Relaxed structures from a DFT study of these cases:
- a 2-atom Ag cluster on bare Ge(100), with buckled dimers (p(2×2))
- a single Ag adatom on bare Ge(100), with buckled dimers (p(2×2))
- a 3-atom Ag cluster on bare Ge(100), with buckled dimers (p(2×2))
- a 4-atom Ag cluster on bare Ge(100), with buckled dimers (p(2×2))
- a 5-atom Ag cluster on bare Ge(100), with buckled dimers (p(2×2))
- a 6-atom Ag cluster on bare Ge(100), with buckled dimers (p(2×2))

They can include metastable forms and reference structures, such as a clean host or a free molecule. Learned potentials proposed many of the starting structures, and made any amorphous part.

A slab (Ag3Ge56H16, net moment 1 μB), relaxed in r2SCAN+rVV10 with the first 32 atoms held:
75
Lattice="11.3135 0 0 0 11.3135 0 0 0 28.2" pbc="T T F"
H 3.683 0.842 2.007
H 9.322 0.855 2
H 4.815 1.974 2.007
H 10.459 1.992 2
H 0.855 3.665 2
H 6.499 3.683 2.007
H 1.992 4.802 2
H 7.63 4.815 2.007
H 3.665 6.512 2
H 9.34 6.499 2.007
H 4.802 7.648 2
H 10.472 7.63 2.007
H 0.842 9.34 2.007
H 6.512 9.322 2
H 1.974 10.472 2.007
H 7.648 10.459 2
Ge 2.828 0 2.938
Ge 8.485 0 2.938
Ge 0 2.828 2.938
Ge 5.657 2.828 2.938
Ge 2.828 5.657 2.938
Ge 8.485 5.657 2.938
Ge 0 8.485 2.938
Ge 5.657 8.485 2.938
Ge 1.414 1.414 4.352
Ge 7.071 1.414 4.352
Ge 4.243 4.242 4.352
Ge 9.899 4.242 4.352
Ge 1.414 7.071 4.352
Ge 7.071 7.071 4.352
Ge 4.243 9.899 4.352
Ge 9.899 9.899 4.352
Ge 11.296 0.017 5.761
Ge 8.529 2.784 5.761
Ge 2.796 2.86 5.764
Ge 0.011 5.644 5.758
Ge 5.648 5.665 5.756
Ge 2.859 8.455 5.755
Ge 8.454 8.517 5.763
Ge 5.668 11.303 5.755
Ge 4.231 1.42 7.093
Ge 7.085 4.216 7.078
Ge 9.886 7.076 7.094
Ge 1.421 9.887 7.083
Ge 4.254 7.061 7.242
Ge 7.083 9.945 7.25
Ge 9.918 1.4 7.276
Ge 1.382 4.242 7.255
Ge 2.783 0.029 8.462
Ge 5.648 2.836 8.463
Ge 8.471 5.649 8.459
Ge 11.281 8.52 8.461
Ge 11.305 2.83 8.749
Ge 2.826 5.648 8.696
Ge 5.675 8.498 8.681
Ge 8.491 0.015 8.754
Ge 4.245 4.094 10.029
Ge 7.24 7.076 10.03
Ge 1.378 7.188 10.012
Ge 4.128 9.946 10.015
Ge 1.55 1.412 10.079
Ge 7.109 1.611 10.084
Ge 9.709 4.208 10.082
Ge 9.909 9.765 10.077
Ge 4.949 0.781 10.845
Ge 10.543 6.37 10.836
Ag 4.514 7.067 11.001
Ge 6.239 5.065 11.165
Ge 0.461 10.858 11.286
Ge 2.274 9.032 11.435
Ge 3.237 2.448 11.636
Ge 8.883 8.079 11.641
Ge 8.056 3.265 11.754
Ag 3.372 7.807 13.321
Ag 5.316 5.803 13.415

A slab (Ag3Ge56H16, net moment 1 μB), relaxed in PBEsol with the first 32 atoms held:
75
Lattice="11.3135 0 0 0 11.3135 0 0 0 28.2" pbc="T T F"
H 3.683 0.842 2.007
H 9.322 0.855 2
H 4.815 1.974 2.007
H 10.459 1.992 2
H 0.855 3.665 2
H 6.499 3.683 2.007
H 1.992 4.802 2
H 7.63 4.815 2.007
H 3.665 6.512 2
H 9.34 6.499 2.007
H 4.802 7.648 2
H 10.472 7.63 2.007
H 0.842 9.34 2.007
H 6.512 9.322 2
H 1.974 10.472 2.007
H 7.648 10.459 2
Ge 2.828 0 2.938
Ge 8.485 0 2.938
Ge 0 2.828 2.938
Ge 5.657 2.828 2.938
Ge 2.828 5.657 2.938
Ge 8.485 5.657 2.938
Ge 0 8.485 2.938
Ge 5.657 8.485 2.938
Ge 1.414 1.414 4.352
Ge 7.071 1.414 4.352
Ge 4.243 4.242 4.352
Ge 9.899 4.242 4.352
Ge 1.414 7.071 4.352
Ge 7.071 7.071 4.352
Ge 4.243 9.899 4.352
Ge 9.899 9.899 4.352
Ge 11.284 0.01 5.776
Ge 2.814 2.846 5.761
Ge 8.499 2.794 5.772
Ge 0.021 5.64 5.76
Ge 5.633 5.676 5.768
Ge 2.848 8.456 5.767
Ge 8.455 8.532 5.761
Ge 5.694 11.293 5.768
Ge 4.275 1.432 7.1
Ge 7.04 4.22 7.112
Ge 9.908 7.109 7.079
Ge 1.408 9.878 7.117
Ge 1.42 4.243 7.236
Ge 9.863 1.374 7.271
Ge 4.272 7.098 7.264
Ge 7.082 9.913 7.285
Ge 8.474 5.681 8.407
Ge 2.869 11.287 8.445
Ge 11.29 8.487 8.546
Ge 5.68 2.799 8.576
Ge 11.306 2.812 8.646
Ge 2.853 5.673 8.681
Ge 5.663 8.516 8.768
Ge 8.436 11.308 8.828
Ge 1.476 1.317 9.895
Ge 9.809 4.302 9.878
Ge 4.184 4.143 10.104
Ge 1.336 7.042 10.074
Ge 7.271 7.099 10.071
Ge 9.93 9.791 10.141
Ge 4.336 10.156 10.131
Ge 6.882 1.399 10.208
Ge 6.386 4.946 10.845
Ge 2.188 9.219 10.841
Ge 8.117 3.221 11.388
Ge 0.43 10.907 11.399
Ge 3.146 2.316 11.455
Ge 10.893 5.902 11.45
Ge 9.116 7.872 11.583
Ge 5.127 0.533 11.859
Ag 1.472 4.22 12.153
Ag 0.875 1.649 12.813
Ag 10.181 3.665 12.803

A slab (Ag3Ge56H16), relaxed in rev-vdW-DF2 with the first 32 atoms held:
75
Lattice="11.3135 0 0 0 11.3135 0 0 0 28.2" pbc="T T F"
H 3.683 0.842 2.007
H 9.322 0.855 2
H 4.815 1.974 2.007
H 10.459 1.992 2
H 0.855 3.665 2
H 6.499 3.683 2.007
H 1.992 4.802 2
H 7.63 4.815 2.007
H 3.665 6.512 2
H 9.34 6.499 2.007
H 4.802 7.648 2
H 10.472 7.63 2.007
H 0.842 9.34 2.007
H 6.512 9.322 2
H 1.974 10.472 2.007
H 7.648 10.459 2
Ge 2.828 0 2.938
Ge 8.485 0 2.938
Ge 0 2.828 2.938
Ge 5.657 2.828 2.938
Ge 2.828 5.657 2.938
Ge 8.485 5.657 2.938
Ge 0 8.485 2.938
Ge 5.657 8.485 2.938
Ge 1.414 1.414 4.352
Ge 7.071 1.414 4.352
Ge 4.243 4.242 4.352
Ge 9.899 4.242 4.352
Ge 1.414 7.071 4.352
Ge 7.071 7.071 4.352
Ge 4.243 9.899 4.352
Ge 9.899 9.899 4.352
Ge 11.285 0.013 5.814
Ge 2.812 2.848 5.793
Ge 8.497 2.8 5.814
Ge 0.015 5.646 5.793
Ge 5.633 5.673 5.804
Ge 2.844 8.462 5.804
Ge 8.46 8.527 5.798
Ge 5.692 11.296 5.799
Ge 4.272 1.435 7.155
Ge 7.045 4.235 7.189
Ge 9.913 7.107 7.151
Ge 1.405 9.877 7.189
Ge 9.861 1.377 7.337
Ge 1.409 4.242 7.288
Ge 4.267 7.097 7.322
Ge 7.078 9.914 7.336
Ge 8.465 5.704 8.531
Ge 2.868 11.299 8.534
Ge 5.672 2.804 8.658
Ge 11.281 8.507 8.655
Ge 11.3 2.824 8.772
Ge 2.834 5.673 8.792
Ge 5.669 8.505 8.876
Ge 8.454 11.288 8.938
Ge 1.488 1.326 10.03
Ge 9.806 4.329 10.031
Ge 4.171 4.127 10.219
Ge 1.287 7.011 10.217
Ge 7.32 7.17 10.23
Ge 4.333 10.153 10.235
Ge 6.861 1.375 10.3
Ge 9.853 9.695 10.301
Ge 6.381 4.985 11.01
Ge 2.144 9.223 11.014
Ge 8.097 3.22 11.564
Ge 0.377 10.936 11.569
Ge 3.135 2.315 11.684
Ge 10.791 5.978 11.686
Ge 5.14 0.495 12.051
Ge 8.963 7.982 12.055
Ag 1.403 4.243 12.364
Ag 0.838 1.632 13.106
Ag 10.101 3.689 13.11

A slab (Ag3Ge56H16, net moment 1 μB), relaxed in PBEsol with the first 32 atoms held:
75
Lattice="11.3135 0 0 0 11.3135 0 0 0 28.2" pbc="T T F"
H 3.683 0.842 2.007
H 9.322 0.855 2
H 4.815 1.974 2.007
H 10.459 1.992 2
H 0.855 3.665 2
H 6.499 3.683 2.007
H 1.992 4.802 2
H 7.63 4.815 2.007
H 3.665 6.512 2
H 9.34 6.499 2.007
H 4.802 7.648 2
H 10.472 7.63 2.007
H 0.842 9.34 2.007
H 6.512 9.322 2
H 1.974 10.472 2.007
H 7.648 10.459 2
Ge 2.828 0 2.938
Ge 8.485 0 2.938
Ge 0 2.828 2.938
Ge 5.657 2.828 2.938
Ge 2.828 5.657 2.938
Ge 8.485 5.657 2.938
Ge 0 8.485 2.938
Ge 5.657 8.485 2.938
Ge 1.414 1.414 4.352
Ge 7.071 1.414 4.352
Ge 4.243 4.242 4.352
Ge 9.899 4.242 4.352
Ge 1.414 7.071 4.352
Ge 7.071 7.071 4.352
Ge 4.243 9.899 4.352
Ge 9.899 9.899 4.352
Ge 11.296 0.015 5.764
Ge 8.531 2.779 5.765
Ge 2.797 2.861 5.771
Ge 0.01 5.646 5.764
Ge 5.647 5.663 5.758
Ge 2.859 8.453 5.759
Ge 8.457 8.519 5.77
Ge 5.667 11.303 5.761
Ge 4.221 1.41 7.111
Ge 7.074 4.203 7.085
Ge 9.88 7.074 7.114
Ge 1.411 9.876 7.093
Ge 4.26 7.063 7.247
Ge 9.925 1.402 7.284
Ge 1.384 4.245 7.263
Ge 7.09 9.953 7.259
Ge 2.774 0.009 8.48
Ge 5.641 2.825 8.494
Ge 8.457 5.635 8.469
Ge 11.287 8.505 8.5
Ge 2.833 5.654 8.706
Ge 5.68 8.5 8.686
Ge 8.499 0.023 8.772
Ge 11.309 2.833 8.759
Ge 7.25 7.087 10.047
Ge 4.158 9.967 10.027
Ge 1.546 1.41 10.095
Ge 7.16 1.646 10.124
Ge 4.228 4.092 10.053
Ge 9.727 4.233 10.089
Ge 1.44 7.211 10.058
Ge 9.907 9.766 10.107
Ge 4.973 0.829 10.824
Ge 10.568 6.413 10.81
Ag 4.563 7.096 10.939
Ge 6.244 5.052 11.159
Ge 0.459 10.866 11.321
Ge 2.313 9.071 11.48
Ge 3.234 2.44 11.658
Ge 8.892 8.074 11.668
Ge 8.093 3.304 11.795
Ag 3.421 7.776 13.278
Ag 5.245 5.739 13.36

A slab (Ag3Ge56H16, net moment 1 μB), relaxed in rev-vdW-DF2 with the first 32 atoms held:
75
Lattice="11.3135 0 0 0 11.3135 0 0 0 28.2" pbc="T T F"
H 3.683 0.842 2.007
H 9.322 0.855 2
H 4.815 1.974 2.007
H 10.459 1.992 2
H 0.855 3.665 2
H 6.499 3.683 2.007
H 1.992 4.802 2
H 7.63 4.815 2.007
H 3.665 6.512 2
H 9.34 6.499 2.007
H 4.802 7.648 2
H 10.472 7.63 2.007
H 0.842 9.34 2.007
H 6.512 9.322 2
H 1.974 10.472 2.007
H 7.648 10.459 2
Ge 2.828 0 2.938
Ge 8.485 0 2.938
Ge 0 2.828 2.938
Ge 5.657 2.828 2.938
Ge 2.828 5.657 2.938
Ge 8.485 5.657 2.938
Ge 0 8.485 2.938
Ge 5.657 8.485 2.938
Ge 1.414 1.414 4.352
Ge 7.071 1.414 4.352
Ge 4.243 4.242 4.352
Ge 9.899 4.242 4.352
Ge 1.414 7.071 4.352
Ge 7.071 7.071 4.352
Ge 4.243 9.899 4.352
Ge 9.899 9.899 4.352
Ge 11.298 0.015 5.794
Ge 8.529 2.784 5.799
Ge 2.8 2.856 5.802
Ge 0.01 5.646 5.791
Ge 5.648 5.665 5.791
Ge 2.86 8.454 5.794
Ge 8.458 8.513 5.799
Ge 5.667 11.304 5.788
Ge 4.231 1.413 7.174
Ge 7.082 4.216 7.155
Ge 9.888 7.074 7.175
Ge 1.417 9.887 7.16
Ge 9.92 1.399 7.338
Ge 1.384 4.245 7.312
Ge 4.256 7.06 7.308
Ge 7.083 9.945 7.305
Ge 2.782 0.021 8.584
Ge 5.645 2.835 8.583
Ge 8.467 5.649 8.58
Ge 11.286 8.517 8.582
Ge 8.489 0.012 8.842
Ge 11.309 2.833 8.835
Ge 2.829 5.646 8.787
Ge 5.678 8.498 8.77
Ge 1.545 1.427 10.219
Ge 7.129 1.609 10.225
Ge 4.223 4.092 10.176
Ge 9.714 4.19 10.221
Ge 7.239 7.1 10.177
Ge 1.394 7.176 10.156
Ge 9.893 9.768 10.217
Ge 4.142 9.931 10.158
Ge 4.945 0.789 11.012
Ge 10.536 6.375 11.002
Ag 4.506 7.075 11.183
Ge 6.242 5.059 11.324
Ge 0.416 10.903 11.486
Ge 2.268 9.038 11.615
Ge 3.204 2.475 11.844
Ge 8.855 8.111 11.85
Ge 8.087 3.238 11.948
Ag 3.364 7.82 13.531
Ag 5.315 5.796 13.609

A slab (Ag4Ge56H16), relaxed in r2SCAN+rVV10 with the first 32 atoms held:
76
Lattice="11.3135 0 0 0 11.3135 0 0 0 28.2" pbc="T T F"
H 3.683 0.842 2.007
H 9.322 0.855 2
H 4.815 1.974 2.007
H 10.459 1.992 2
H 0.855 3.665 2
H 6.499 3.683 2.007
H 1.992 4.802 2
H 7.63 4.815 2.007
H 3.665 6.512 2
H 9.34 6.499 2.007
H 4.802 7.648 2
H 10.472 7.63 2.007
H 0.842 9.34 2.007
H 6.512 9.322 2
H 1.974 10.472 2.007
H 7.648 10.459 2
Ge 2.828 0 2.938
Ge 8.485 0 2.938
Ge 0 2.828 2.938
Ge 5.657 2.828 2.938
Ge 2.828 5.657 2.938
Ge 8.485 5.657 2.938
Ge 0 8.485 2.938
Ge 5.657 8.485 2.938
Ge 1.414 1.414 4.352
Ge 7.071 1.414 4.352
Ge 4.243 4.242 4.352
Ge 9.899 4.242 4.352
Ge 1.414 7.071 4.352
Ge 7.071 7.071 4.352
Ge 4.243 9.899 4.352
Ge 9.899 9.899 4.352
Ge 11.3 0.004 5.763
Ge 2.811 2.845 5.76
Ge 8.521 2.789 5.764
Ge 0.008 5.649 5.757
Ge 5.652 5.67 5.763
Ge 2.868 8.449 5.764
Ge 8.427 8.543 5.756
Ge 5.659 11.312 5.786
Ge 4.223 1.434 7.143
Ge 7.061 4.199 7.092
Ge 9.869 7.101 7.053
Ge 1.459 9.909 7.091
Ge 1.413 4.243 7.218
Ge 9.885 1.363 7.257
Ge 4.293 7.085 7.257
Ge 7.048 9.921 7.286
Ge 8.442 5.698 8.421
Ge 11.273 8.529 8.422
Ge 5.708 2.796 8.54
Ge 2.862 11.263 8.54
Ge 0.028 2.783 8.644
Ge 2.873 5.628 8.644
Ge 8.448 0.011 8.784
Ge 5.645 8.522 8.783
Ge 9.749 4.187 9.862
Ge 1.469 7.221 9.863
Ge 1.552 1.442 10.055
Ge 4.213 4.104 10.056
Ge 7.249 7.124 10.074
Ge 9.845 9.72 10.075
Ge 6.894 1.389 10.171
Ge 4.267 10.076 10.171
Ge 6.34 4.992 10.845
Ge 0.662 10.629 10.846
Ge 10.706 6.263 10.852
Ge 8.025 3.232 11.479
Ge 2.424 8.944 11.479
Ge 3.305 2.349 11.559
Ge 8.985 7.983 11.692
Ge 5.208 0.448 11.831
Ag 1.681 3.976 12.609
Ag 10.138 4.263 12.552
Ag 1.394 6.832 12.551
Ag 0.287 5.371 14.488

A slab (Ag4Ge56H16), relaxed in r2SCAN+rVV10 with the first 32 atoms held:
76
Lattice="11.3135 0 0 0 11.3135 0 0 0 28.2" pbc="T T F"
H 3.683 0.842 2.007
H 9.322 0.855 2
H 4.815 1.974 2.007
H 10.459 1.992 2
H 0.855 3.665 2
H 6.499 3.683 2.007
H 1.992 4.802 2
H 7.63 4.815 2.007
H 3.665 6.512 2
H 9.34 6.499 2.007
H 4.802 7.648 2
H 10.472 7.63 2.007
H 0.842 9.34 2.007
H 6.512 9.322 2
H 1.974 10.472 2.007
H 7.648 10.459 2
Ge 2.828 0 2.938
Ge 8.485 0 2.938
Ge 0 2.828 2.938
Ge 5.657 2.828 2.938
Ge 2.828 5.657 2.938
Ge 8.485 5.657 2.938
Ge 0 8.485 2.938
Ge 5.657 8.485 2.938
Ge 1.414 1.414 4.352
Ge 7.071 1.414 4.352
Ge 4.243 4.242 4.352
Ge 9.899 4.242 4.352
Ge 1.414 7.071 4.352
Ge 7.071 7.071 4.352
Ge 4.243 9.899 4.352
Ge 9.899 9.899 4.352
Ge 11.289 0.027 5.761
Ge 2.808 2.843 5.754
Ge 8.515 2.802 5.761
Ge 0.012 5.638 5.754
Ge 5.643 5.682 5.763
Ge 2.857 8.468 5.762
Ge 8.446 8.515 5.758
Ge 5.684 11.277 5.758
Ge 4.241 1.394 7.08
Ge 7.097 4.25 7.091
Ge 9.876 7.071 7.08
Ge 1.423 9.923 7.091
Ge 1.395 4.226 7.228
Ge 9.871 1.384 7.269
Ge 4.275 7.101 7.253
Ge 7.081 9.911 7.276
Ge 5.69 2.802 8.423
Ge 11.288 8.517 8.424
Ge 8.462 5.685 8.505
Ge 2.858 11.288 8.503
Ge 2.826 5.655 8.613
Ge 11.284 2.799 8.701
Ge 5.687 8.516 8.754
Ge 8.482 11.311 8.794
Ge 4.268 4.125 9.855
Ge 1.295 7.095 9.861
Ge 1.524 1.408 10.067
Ge 6.835 1.374 10.125
Ge 9.894 4.352 10.071
Ge 7.258 7.119 10.095
Ge 9.857 9.663 10.126
Ge 4.292 10.09 10.096
Ge 7.746 3.509 10.93
Ge 0.683 10.571 10.925
Ge 5.962 5.311 11.232
Ge 2.486 8.79 11.235
Ge 3.32 2.442 11.436
Ge 10.926 6.147 11.445
Ge 5.143 0.479 11.797
Ge 8.96 7.969 11.794
Ag 1.306 4.132 12.069
Ag 4.444 7.27 12.236
Ag 3.897 4.647 12.817
Ag 1.822 6.722 12.82

A slab (Ag4Ge56H16), relaxed in r2SCAN+rVV10 with the first 32 atoms held:
76
Lattice="11.3135 0 0 0 11.3135 0 0 0 28.2" pbc="T T F"
H 3.683 0.842 2.007
H 9.322 0.855 2
H 4.815 1.974 2.007
H 10.459 1.992 2
H 0.855 3.665 2
H 6.499 3.683 2.007
H 1.992 4.802 2
H 7.63 4.815 2.007
H 3.665 6.512 2
H 9.34 6.499 2.007
H 4.802 7.648 2
H 10.472 7.63 2.007
H 0.842 9.34 2.007
H 6.512 9.322 2
H 1.974 10.472 2.007
H 7.648 10.459 2
Ge 2.828 0 2.938
Ge 8.485 0 2.938
Ge 0 2.828 2.938
Ge 5.657 2.828 2.938
Ge 2.828 5.657 2.938
Ge 8.485 5.657 2.938
Ge 0 8.485 2.938
Ge 5.657 8.485 2.938
Ge 1.414 1.414 4.352
Ge 7.071 1.414 4.352
Ge 4.243 4.242 4.352
Ge 9.899 4.242 4.352
Ge 1.414 7.071 4.352
Ge 7.071 7.071 4.352
Ge 4.243 9.899 4.352
Ge 9.899 9.899 4.352
Ge 11.302 0.011 5.783
Ge 8.547 2.766 5.753
Ge 2.8 2.852 5.762
Ge 0.014 5.644 5.751
Ge 5.638 5.676 5.752
Ge 2.825 8.489 5.762
Ge 8.462 8.513 5.762
Ge 5.669 11.299 5.751
Ge 7.098 4.215 7.031
Ge 4.207 1.383 7.094
Ge 9.93 7.106 7.094
Ge 1.353 4.21 7.24
Ge 4.225 7.088 7.215
Ge 1.413 9.899 7.163
Ge 7.105 9.962 7.239
Ge 9.921 1.392 7.303
Ge 5.691 2.79 8.385
Ge 8.524 5.622 8.384
Ge 2.768 0.071 8.563
Ge 2.754 5.677 8.639
Ge 11.242 8.544 8.563
Ge 5.637 8.56 8.636
Ge 0.019 2.799 8.789
Ge 8.515 11.295 8.79
Ge 4.222 4.068 9.857
Ge 7.247 7.091 9.856
Ge 7.102 1.599 10.054
Ge 9.715 4.212 10.054
Ge 1.381 7.213 10.092
Ge 4.1 9.932 10.092
Ge 1.429 1.308 10.232
Ge 10.006 9.884 10.233
Ag 4.375 6.951 10.665
Ge 4.959 0.777 10.89
Ge 6.313 5.001 10.93
Ge 10.536 6.354 10.89
Ge 3.251 2.519 11.576
Ge 8.793 8.062 11.576
Ge 2.305 9.008 11.618
Ge 8.055 3.259 11.704
Ge 0.392 10.921 11.813
Ag 4.389 4.828 12.72
Ag 6.487 6.924 12.724
Ag 3.742 7.569 13.192

A slab (Ag4Ge56H16), relaxed in r2SCAN+rVV10 with the first 32 atoms held:
76
Lattice="11.3135 0 0 0 11.3135 0 0 0 28.2" pbc="T T F"
H 3.683 0.842 2.007
H 9.322 0.855 2
H 4.815 1.974 2.007
H 10.459 1.992 2
H 0.855 3.665 2
H 6.499 3.683 2.007
H 1.992 4.802 2
H 7.63 4.815 2.007
H 3.665 6.512 2
H 9.34 6.499 2.007
H 4.802 7.648 2
H 10.472 7.63 2.007
H 0.842 9.34 2.007
H 6.512 9.322 2
H 1.974 10.472 2.007
H 7.648 10.459 2
Ge 2.828 0 2.938
Ge 8.485 0 2.938
Ge 0 2.828 2.938
Ge 5.657 2.828 2.938
Ge 2.828 5.657 2.938
Ge 8.485 5.657 2.938
Ge 0 8.485 2.938
Ge 5.657 8.485 2.938
Ge 1.414 1.414 4.352
Ge 7.071 1.414 4.352
Ge 4.243 4.242 4.352
Ge 9.899 4.242 4.352
Ge 1.414 7.071 4.352
Ge 7.071 7.071 4.352
Ge 4.243 9.899 4.352
Ge 9.899 9.899 4.352
Ge 11.3 0.027 5.764
Ge 8.515 2.811 5.764
Ge 2.788 2.857 5.761
Ge 0.025 5.619 5.761
Ge 5.638 5.676 5.759
Ge 2.851 8.462 5.758
Ge 8.467 8.503 5.752
Ge 5.671 11.298 5.752
Ge 4.22 1.405 7.082
Ge 7.084 4.259 7.102
Ge 9.888 7.051 7.082
Ge 1.434 9.909 7.101
Ge 4.211 7.037 7.246
Ge 7.069 9.901 7.222
Ge 9.944 1.456 7.255
Ge 1.403 4.234 7.281
Ge 5.61 2.865 8.434
Ge 0.035 8.44 8.433
Ge 2.799 0.04 8.513
Ge 8.525 5.629 8.513
Ge 8.503 0.016 8.622
Ge 5.637 8.465 8.646
Ge 0.021 2.848 8.803
Ge 2.812 5.642 8.755
Ge 7.035 1.52 9.881
Ge 10.004 9.861 9.883
Ge 7.142 7.081 10.03
Ge 4.248 9.966 10.031
Ge 1.601 1.438 10.138
Ge 4.165 4.023 10.104
Ge 9.926 4.433 10.137
Ge 1.192 6.995 10.104
Ge 6.302 4.936 10.838
Ge 2.1 9.132 10.841
Ge 5.244 0.517 11.323
Ge 8.999 8.079 11.334
Ge 8.095 3.289 11.354
Ge 0.453 10.924 11.36
Ge 3.319 2.324 11.785
Ge 10.807 6.15 11.786
Ag 7 9.832 11.922
Ag 7.52 1.19 12.661
Ag 9.665 10.363 12.672
Ag 7.673 10.528 14.458

A slab (Ag4Ge56H16), relaxed in PBEsol with the first 32 atoms held:
76
Lattice="11.3135 0 0 0 11.3135 0 0 0 28.2" pbc="T T F"
H 3.683 0.842 2.007
H 9.322 0.855 2
H 4.815 1.974 2.007
H 10.459 1.992 2
H 0.855 3.665 2
H 6.499 3.683 2.007
H 1.992 4.802 2
H 7.63 4.815 2.007
H 3.665 6.512 2
H 9.34 6.499 2.007
H 4.802 7.648 2
H 10.472 7.63 2.007
H 0.842 9.34 2.007
H 6.512 9.322 2
H 1.974 10.472 2.007
H 7.648 10.459 2
Ge 2.828 0 2.938
Ge 8.485 0 2.938
Ge 0 2.828 2.938
Ge 5.657 2.828 2.938
Ge 2.828 5.657 2.938
Ge 8.485 5.657 2.938
Ge 0 8.485 2.938
Ge 5.657 8.485 2.938
Ge 1.414 1.414 4.352
Ge 7.071 1.414 4.352
Ge 4.243 4.242 4.352
Ge 9.899 4.242 4.352
Ge 1.414 7.071 4.352
Ge 7.071 7.071 4.352
Ge 4.243 9.899 4.352
Ge 9.899 9.899 4.352
Ge 11.29 0.027 5.767
Ge 2.809 2.839 5.758
Ge 8.516 2.801 5.767
Ge 0.009 5.64 5.757
Ge 5.644 5.683 5.768
Ge 2.857 8.47 5.769
Ge 8.447 8.513 5.763
Ge 5.682 11.278 5.763
Ge 4.235 1.387 7.096
Ge 7.101 4.252 7.105
Ge 9.873 7.066 7.095
Ge 1.427 9.928 7.108
Ge 1.39 4.221 7.227
Ge 9.867 1.377 7.279
Ge 4.279 7.105 7.262
Ge 7.081 9.913 7.281
Ge 5.696 2.796 8.438
Ge 11.279 8.526 8.439
Ge 8.463 5.678 8.541
Ge 2.849 11.293 8.544
Ge 2.823 5.652 8.608
Ge 11.282 2.796 8.707
Ge 5.693 8.521 8.769
Ge 8.477 11.305 8.811
Ge 4.256 4.122 9.861
Ge 1.293 7.086 9.859
Ge 1.515 1.426 10.107
Ge 6.821 1.361 10.149
Ge 9.91 4.343 10.104
Ge 7.273 7.143 10.126
Ge 9.849 9.652 10.15
Ge 4.311 10.097 10.128
Ge 7.729 3.52 10.919
Ge 0.688 10.563 10.926
Ge 5.945 5.33 11.228
Ge 2.494 8.775 11.231
Ge 3.322 2.456 11.476
Ge 10.94 6.149 11.472
Ge 5.129 0.494 11.839
Ge 8.983 7.956 11.84
Ag 1.3 4.129 12.034
Ag 4.446 7.279 12.212
Ag 3.881 4.674 12.772
Ag 1.841 6.71 12.775

A slab (Ag4Ge56H16), relaxed in rev-vdW-DF2 with the first 32 atoms held:
76
Lattice="11.3135 0 0 0 11.3135 0 0 0 28.2" pbc="T T F"
H 3.683 0.842 2.007
H 9.322 0.855 2
H 4.815 1.974 2.007
H 10.459 1.992 2
H 0.855 3.665 2
H 6.499 3.683 2.007
H 1.992 4.802 2
H 7.63 4.815 2.007
H 3.665 6.512 2
H 9.34 6.499 2.007
H 4.802 7.648 2
H 10.472 7.63 2.007
H 0.842 9.34 2.007
H 6.512 9.322 2
H 1.974 10.472 2.007
H 7.648 10.459 2
Ge 2.828 0 2.938
Ge 8.485 0 2.938
Ge 0 2.828 2.938
Ge 5.657 2.828 2.938
Ge 2.828 5.657 2.938
Ge 8.485 5.657 2.938
Ge 0 8.485 2.938
Ge 5.657 8.485 2.938
Ge 1.414 1.414 4.352
Ge 7.071 1.414 4.352
Ge 4.243 4.242 4.352
Ge 9.899 4.242 4.352
Ge 1.414 7.071 4.352
Ge 7.071 7.071 4.352
Ge 4.243 9.899 4.352
Ge 9.899 9.899 4.352
Ge 11.292 0.025 5.796
Ge 2.811 2.839 5.788
Ge 8.512 2.805 5.797
Ge 0.008 5.642 5.787
Ge 5.644 5.681 5.801
Ge 2.855 8.47 5.801
Ge 8.448 8.513 5.792
Ge 5.682 11.28 5.792
Ge 4.241 1.393 7.156
Ge 7.102 4.253 7.173
Ge 9.875 7.071 7.155
Ge 1.426 9.929 7.172
Ge 9.87 1.383 7.328
Ge 1.394 4.226 7.28
Ge 4.273 7.1 7.319
Ge 7.08 9.911 7.331
Ge 5.695 2.8 8.54
Ge 11.281 8.525 8.538
Ge 8.467 5.685 8.629
Ge 2.855 11.297 8.629
Ge 2.817 5.651 8.705
Ge 11.285 2.804 8.784
Ge 5.687 8.519 8.843
Ge 8.478 11.31 8.88
Ge 4.246 4.121 9.995
Ge 1.284 7.078 9.996
Ge 1.517 1.437 10.215
Ge 9.916 4.346 10.216
Ge 7.263 7.149 10.233
Ge 4.316 10.094 10.236
Ge 6.827 1.341 10.264
Ge 9.825 9.659 10.261
Ge 7.746 3.498 11.074
Ge 0.669 10.58 11.075
Ge 5.941 5.329 11.378
Ge 2.496 8.77 11.385
Ge 3.33 2.446 11.634
Ge 10.927 6.157 11.637
Ge 5.161 0.447 12
Ge 8.932 7.993 11.997
Ag 1.302 4.13 12.271
Ag 4.458 7.29 12.458
Ag 3.915 4.648 13.047
Ag 1.817 6.742 13.05
